Relaxed point defects in CdBAlS4 (I-4)

Each is one defect in a periodic cell, named by the atoms that it adds and removes. Nearby atoms may have rearranged, and its site needn't be the most stable one. Unless it was free, the lattice is the bulk crystal's, which may come from another functional.

Be in place of one B atom (Al8B7BeCd8S32, charge +1), relaxed in r2SCAN+rVV10:
56
Lattice="-10.6913 0 0 0 -10.6913 0 -5.3456 -5.3456 9.3662" pbc="T T T"
Cd -10.696 -10.686 0.037
B -2.678 -8.03 0.032
B -8.021 -2.662 0.04
Cd -5.349 -5.343 0.12
S -1.626 -6.838 1.133
S -9.062 -3.869 1.143
S -3.739 -9.152 1.209
S -9.089 -9.074 1.177
S -6.957 -6.946 1.245
S -3.729 -3.753 1.246
S -1.597 -1.628 1.17
S -6.945 -1.542 1.208
Al -5.325 -8.061 2.349
Al -10.747 -7.974 2.26
Al -10.636 -2.73 2.258
Al -5.366 -2.637 2.346
S -9.463 -11.83 3.241
S -11.94 -9.542 3.257
S -4.24 -11.721 3.537
S -6.46 -9.66 3.542
S -9.662 -6.421 3.514
S -4.267 -6.415 3.505
S -11.736 -4.266 3.518
S -6.429 -4.277 3.505
Be -10.711 -10.702 4.301
Cd -2.843 -2.886 4.446
Cd -7.867 -7.809 4.451
Cd -8.048 -2.678 4.64
Cd -13.347 -8.002 4.657
B -5.348 -5.351 4.719
B -5.347 -10.695 4.775
B -10.695 -5.347 4.753
S -6.443 -11.81 5.918
S -4.243 -9.587 5.918
S -11.765 -6.451 5.912
S -6.387 -6.447 5.925
S -4.304 -4.259 5.925
S -9.61 -4.248 5.902
S -11.383 -11.502 6.134
S -9.983 -9.88 6.134
Al -8.066 -10.788 7.106
Al -13.312 -10.601 7.109
Al -13.363 -5.35 7.065
Al -8.018 -5.35 7.059
S -12.248 -14.399 8.148
S -14.389 -12.295 8.106
S -6.996 -9.086 8.103
S -9.142 -6.983 8.147
S -6.925 -14.429 8.197
S -9.17 -12.364 8.245
S -12.223 -9.015 8.247
S -14.469 -6.952 8.202
Cd -5.347 -10.691 9.212
Cd -10.691 -5.343 9.323
B -13.343 -13.356 9.36
B -8.04 -8.031 9.356
